Relaxed surfaces of CuPtAl4 (P4/mmm)

Miller indices refer to the conventional cell with roughly a = 4.1 Å, c = 5.8 Å. A slab's termination, or an adsorbate's site, needn't be the most stable one. Unless it was free, the lattice is the bulk crystal's, which may come from another functional.

A (101) slab (20 Al, 5 Cu and 5 Pt atoms), relaxed in r2SCAN:
30
Lattice="4.1161 0 0 0 7.1441 0 0 0 29.3996" pbc="T T F"
Al 2.058 3.59 7.405
Al 0 7.143 7.406
Pt 2.058 1.206 8.039
Cu 0 4.762 7.998
Al 2.058 5.924 8.762
Al 0 2.439 8.86
Al 2.058 1.247 10.543
Al 0 4.735 10.508
Pt 2.058 5.973 11.314
Cu 0 2.398 11.362
Al 0 0.05 12.202
Al 2.058 3.562 12.163
Al 0 2.377 13.854
Al 2.058 6.011 13.874
Cu 0 0.03 14.7
Pt 2.058 3.602 14.7
Al 2.058 1.192 15.526
Al 0 4.827 15.546
Al 0 0.009 17.198
Al 2.058 3.642 17.236
Cu 0 4.806 18.037
Pt 2.058 1.23 18.085
Al 0 2.468 18.892
Al 2.058 5.956 18.856
Al 0 4.765 20.539
Al 2.058 1.28 20.638
Cu 0 2.441 21.402
Pt 2.058 5.997 21.361
Al 0 0.061 21.994
Al 2.058 3.613 21.994

A (001) slab (24 Al, 6 Cu and 6 Pt atoms), relaxed in r2SCAN with the first 18 atoms held:
36
Lattice="5.821 0 0 0 5.821 0 0 0 30.3128" pbc="T T F"
Al 1.455 1.455 11.525
Al 4.366 1.455 11.525
Al 1.455 4.366 11.525
Al 4.366 4.366 11.525
Cu 0 0 12.949
Cu 2.91 2.91 12.949
Al 1.455 1.455 14.374
Al 4.366 1.455 14.374
Al 1.455 4.366 14.374
Al 4.366 4.366 14.374
Pt 2.91 0 15.869
Pt 0 2.91 15.869
Al 1.455 1.455 17.364
Al 4.366 1.455 17.364
Al 1.455 4.366 17.364
Al 4.366 4.366 17.364
Cu 0 0 18.788
Cu 2.91 2.91 18.788
Cu 0 0 7.217
Cu 2.91 2.91 7.217
Al 1.455 1.455 8.547
Al 4.366 1.455 8.547
Al 1.455 4.366 8.547
Al 4.366 4.366 8.547
Pt 2.91 0 10.035
Pt 0 2.91 10.035
Al 1.446 1.446 20.204
Al 4.356 1.465 20.204
Al 1.465 4.356 20.204
Al 4.375 4.375 20.204
Pt 2.91 0 21.798
Pt 0 2.91 21.798
Al 4.843 0.978 22.988
Al 1.933 1.933 22.988
Al 3.888 3.888 22.988
Al 0.978 4.843 22.988

A (100) slab (16 Al, 4 Cu and 4 Pt atoms), relaxed in r2SCAN with the first 12 atoms held:
24
Lattice="4.1161 0 0 0 5.8391 0 0 0 28.6262" pbc="T T F"
Al 0 1.425 11.226
Pt 2.058 2.92 11.226
Al 0 4.415 11.226
Cu 0 0 13.284
Al 2.058 1.425 13.284
Al 2.058 4.415 13.284
Al 0 1.425 15.342
Pt 2.058 2.92 15.342
Al 0 4.415 15.342
Cu 0 0 17.4
Al 2.058 1.425 17.4
Al 2.058 4.415 17.4
Al 0 1.474 7.188
Pt 2.058 2.92 7.181
Al 0 4.365 7.188
Cu 0 0 9.167
Al 2.058 1.429 9.172
Al 2.058 4.41 9.172
Al 0 1.423 19.441
Al 0 4.417 19.441
Pt 2.058 2.92 19.478
Al 2.058 1.353 21.419
Al 2.058 4.486 21.419
Cu 0 0 21.473

A (201) slab (24 Al, 6 Cu and 6 Pt atoms), relaxed in r2SCAN with the first 14 atoms held:
36
Lattice="4.1161 0 0 0 12.3824 0 0 0 25.866" pbc="T T F"
Al 2.058 2.795 10.992
Al 0 8.986 10.992
Cu 0 4.139 11.466
Al 2.058 5.482 11.939
Al 0 11.674 11.939
Pt 2.058 0.701 12.436
Al 0 2.111 12.933
Al 2.058 8.302 12.933
Cu 0 9.646 13.407
Al 0 4.798 13.88
Al 2.058 10.99 13.88
Pt 2.058 6.208 14.377
Al 2.058 1.427 14.874
Al 0 7.618 14.874
Al 2.058 4.262 7.324
Cu 0 5.579 7.62
Al 2.058 6.87 8.098
Al 0 0.762 8.338
Pt 2.058 2.112 8.589
Al 0 3.521 9.034
Al 2.058 9.706 9.171
Cu 0 10.998 9.537
Al 0 6.178 10.016
Al 2.058 12.333 9.974
Pt 2.058 7.577 10.494
Cu 0 2.764 15.322
Al 2.058 4.096 15.804
Al 0 10.315 15.83
Pt 2.058 11.716 16.286
Al 0 0.695 16.722
Al 2.058 6.875 16.846
Cu 0 8.232 17.271
Al 2.058 9.541 17.499
Al 0 3.367 17.717
Pt 2.058 4.753 18.192
Al 0 6.089 18.523
